Relaxed surfaces of Cu2HfGa (P63/mmc)

Miller indices refer to the conventional cell with roughly a = 4.2 Å, c = 8.0 Å. A slab's termination, or an adsorbate's site, needn't be the most stable one. Unless it was free, the lattice is the bulk crystal's, which may come from another functional.

A (0001) slab (8 Cu, 4 Ga and 4 Hf atoms), relaxed in r2SCAN with the first 8 atoms held:
16
Lattice="4.1463 0 0 -2.0731 3.5908 0 0 0 29.6724" pbc="T T F"
Hf 0 2.394 6.401
Cu 2.073 1.197 7.366
Ga 0 0 8.11
Cu 0 2.394 9.001
Hf 2.073 1.197 10.235
Cu 0 2.394 11.502
Ga 0 0 12.227
Cu 2.073 1.197 12.953
Hf 0 2.394 14.236
Cu 2.073 1.197 15.485
Ga 0 0 16.234
Cu 0 2.394 16.963
Hf 2.073 1.197 18.203
Cu 0 2.394 19.586
Ga 0 0 19.926
Cu 2.073 1.197 20.701

A (0001) slab with H2O added as an adsorbate (24 Cu, 12 Ga, 2 H, 12 Hf and 1 O atoms), relaxed in r2SCAN with the first 24 atoms held:
51
Lattice="0 7.1815 0 -6.2194 3.5908 0 0 0 29.6724" pbc="T T F"
Cu -2.073 1.197 6.484
Cu -4.146 4.788 6.484
Cu 0 4.788 6.484
Ga 0 0 7.264
Ga -2.073 3.591 7.264
Ga -4.146 7.182 7.264
Cu -4.146 2.394 7.604
Cu 0 2.394 7.604
Cu -2.073 5.985 7.604
Hf -2.073 1.197 8.98
Hf -4.146 4.788 8.98
Hf 0 4.788 8.98
Cu -4.146 2.394 10.235
Cu 0 2.394 10.235
Cu -2.073 5.985 10.235
Ga 0 0 10.96
Ga -2.073 3.591 10.96
Ga -4.146 7.182 10.96
Cu -2.073 1.197 11.685
Cu -4.146 4.788 11.685
Cu 0 4.788 11.685
Hf -4.146 2.394 12.953
Hf 0 2.394 12.953
Hf -2.073 5.985 12.953
Cu -2.073 1.197 14.219
Cu -4.146 4.788 14.219
Cu 0 4.787 14.22
Ga 0 0 14.974
Ga -2.073 3.591 14.974
Ga -4.146 7.181 14.978
Cu -4.148 2.398 15.69
Cu -0.004 2.391 15.685
Cu -2.068 5.983 15.69
Hf -4.143 4.793 16.959
Hf -6.214 8.375 16.963
Hf -2.081 8.375 16.959
Cu -4.146 2.401 18.197
Cu -0.008 2.388 18.187
Cu -2.066 5.982 18.198
Ga -2.068 3.589 19.09
Ga -4.15 7.181 19.077
Ga -6.218 10.771 19.094
Cu -2.06 1.206 19.813
Cu -4.147 4.779 19.815
Cu -0.009 4.781 19.833
Hf -6.204 5.988 20.846
Hf -2.094 5.995 20.797
Hf -4.146 9.561 20.798
H -1.493 2.066 22.984
O -0.618 2.516 22.987
H -0.777 3.444 23.237

A (0001) slab with H2O added as an adsorbate (24 Cu, 12 Ga, 2 H, 12 Hf and 1 O atoms), relaxed in r2SCAN with the first 24 atoms held:
51
Lattice="0 7.1815 0 -6.2194 3.5908 0 0 0 29.6724" pbc="T T F"
Hf -4.146 2.394 6.401
Hf 0 2.394 6.401
Hf -2.073 5.985 6.401
Cu -2.073 1.197 7.366
Cu -4.146 4.788 7.366
Cu 0 4.788 7.366
Ga 0 0 8.11
Ga -2.073 3.591 8.11
Ga -4.146 7.182 8.11
Cu -4.146 2.394 9.001
Cu 0 2.394 9.001
Cu -2.073 5.985 9.001
Hf -2.073 1.197 10.235
Hf -4.146 4.788 10.235
Hf 0 4.788 10.235
Cu -4.146 2.394 11.502
Cu 0 2.394 11.502
Cu -2.073 5.985 11.502
Ga 0 0 12.227
Ga -2.073 3.591 12.227
Ga -4.146 7.182 12.227
Cu -2.073 1.197 12.953
Cu -4.146 4.788 12.953
Cu 0 4.788 12.953
Hf -4.146 2.394 14.238
Hf 0 2.395 14.239
Hf -2.074 5.985 14.239
Cu -2.073 1.197 15.483
Cu -4.147 4.787 15.48
Cu -0.001 4.789 15.48
Ga -0.001 0.001 16.236
Ga -2.073 3.59 16.238
Ga -4.146 7.182 16.235
Cu -4.147 2.395 16.968
Cu -0.002 2.392 16.973
Cu -2.072 5.987 16.972
Hf -4.142 4.792 18.194
Hf -6.216 8.375 18.194
Hf -2.08 8.38 18.206
Cu -4.151 2.397 19.585
Cu -6.212 5.991 19.595
Cu -2.074 5.979 19.595
Ga -0.007 0.005 19.882
Ga -2.074 3.582 19.913
Ga -4.136 7.188 19.934
Cu -2.077 1.2 20.748
Cu -4.148 4.784 20.694
Cu -6.218 8.384 20.693
H -0.789 1.68 22.779
O -1.627 1.202 22.854
H -1.37 7.466 23.001

A (0001) slab with NH3 added as an adsorbate (24 Cu, 12 Ga, 3 H, 12 Hf and 1 N atoms), relaxed in r2SCAN with the first 24 atoms held:
52
Lattice="0 7.1815 0 -6.2194 3.5908 0 0 0 29.6724" pbc="T T F"
Cu -2.073 1.197 6.484
Cu -4.146 4.788 6.484
Cu 0 4.788 6.484
Ga 0 0 7.264
Ga -2.073 3.591 7.264
Ga -4.146 7.182 7.264
Cu -4.146 2.394 7.604
Cu 0 2.394 7.604
Cu -2.073 5.985 7.604
Hf -2.073 1.197 8.98
Hf -4.146 4.788 8.98
Hf 0 4.788 8.98
Cu -4.146 2.394 10.235
Cu 0 2.394 10.235
Cu -2.073 5.985 10.235
Ga 0 0 10.96
Ga -2.073 3.591 10.96
Ga -4.146 7.182 10.96
Cu -2.073 1.197 11.685
Cu -4.146 4.788 11.685
Cu 0 4.788 11.685
Hf -4.146 2.394 12.953
Hf 0 2.394 12.953
Hf -2.073 5.985 12.953
Cu -2.074 1.197 14.22
Cu -4.146 4.787 14.219
Cu 0 4.788 14.219
Ga 0 0 14.975
Ga -2.073 3.591 14.976
Ga -4.146 7.181 14.976
Cu -4.147 2.394 15.682
Cu 0 2.393 15.69
Cu -2.073 5.985 15.69
Hf -2.071 1.196 16.961
Hf -4.145 4.791 16.961
Hf -0.003 4.785 16.961
Cu -4.147 2.394 18.177
Cu 0 2.393 18.2
Cu -2.072 5.985 18.199
Ga -6.217 3.589 19.09
Ga -2.076 3.588 19.088
Ga -4.146 7.185 19.088
Cu -2.076 1.198 19.822
Cu -4.147 4.783 19.819
Cu -6.216 8.381 19.818
Hf -4.146 2.393 20.839
Hf 0 2.396 20.801
Hf -2.074 5.982 20.8
N -4.171 9.583 23.145
H -4.992 2.895 23.492
H -3.343 2.864 23.517
H -4.195 8.632 23.512

A (0001) slab with NH3 added as an adsorbate (24 Cu, 12 Ga, 3 H, 12 Hf and 1 N atoms), relaxed in r2SCAN with the first 24 atoms held:
52
Lattice="0 7.1815 0 -6.2194 3.5908 0 0 0 29.6724" pbc="T T F"
Hf -4.146 2.394 6.401
Hf 0 2.394 6.401
Hf -2.073 5.985 6.401
Cu -2.073 1.197 7.366
Cu -4.146 4.788 7.366
Cu 0 4.788 7.366
Ga 0 0 8.11
Ga -2.073 3.591 8.11
Ga -4.146 7.182 8.11
Cu -4.146 2.394 9.001
Cu 0 2.394 9.001
Cu -2.073 5.985 9.001
Hf -2.073 1.197 10.235
Hf -4.146 4.788 10.235
Hf 0 4.788 10.235
Cu -4.146 2.394 11.502
Cu 0 2.394 11.502
Cu -2.073 5.985 11.502
Ga 0 0 12.227
Ga -2.073 3.591 12.227
Ga -4.146 7.182 12.227
Cu -2.073 1.197 12.953
Cu -4.146 4.788 12.953
Cu 0 4.788 12.953
Hf -4.146 2.394 14.238
Hf 0 2.394 14.238
Hf -2.073 5.985 14.238
Cu -2.073 1.197 15.48
Cu -4.146 4.788 15.484
Cu 0 4.788 15.48
Ga -6.218 3.592 16.24
Ga -2.074 3.591 16.239
Ga -4.146 7.18 16.24
Cu -4.146 2.395 16.97
Cu -6.218 5.984 16.97
Cu -2.074 5.984 16.97
Hf -2.073 1.197 18.193
Hf -4.146 4.788 18.209
Hf 0 4.788 18.193
Cu -0.009 2.399 19.591
Cu -2.064 5.99 19.591
Cu -4.146 9.565 19.591
Ga -6.206 3.599 19.916
Ga -2.087 3.599 19.918
Ga -4.146 7.166 19.916
Cu -2.073 1.197 20.693
Cu 0 4.788 20.693
Cu -4.147 4.788 20.78
N -4.151 4.791 22.838
H -4.153 3.842 23.195
H -4.975 5.266 23.186
H -3.331 5.266 23.195
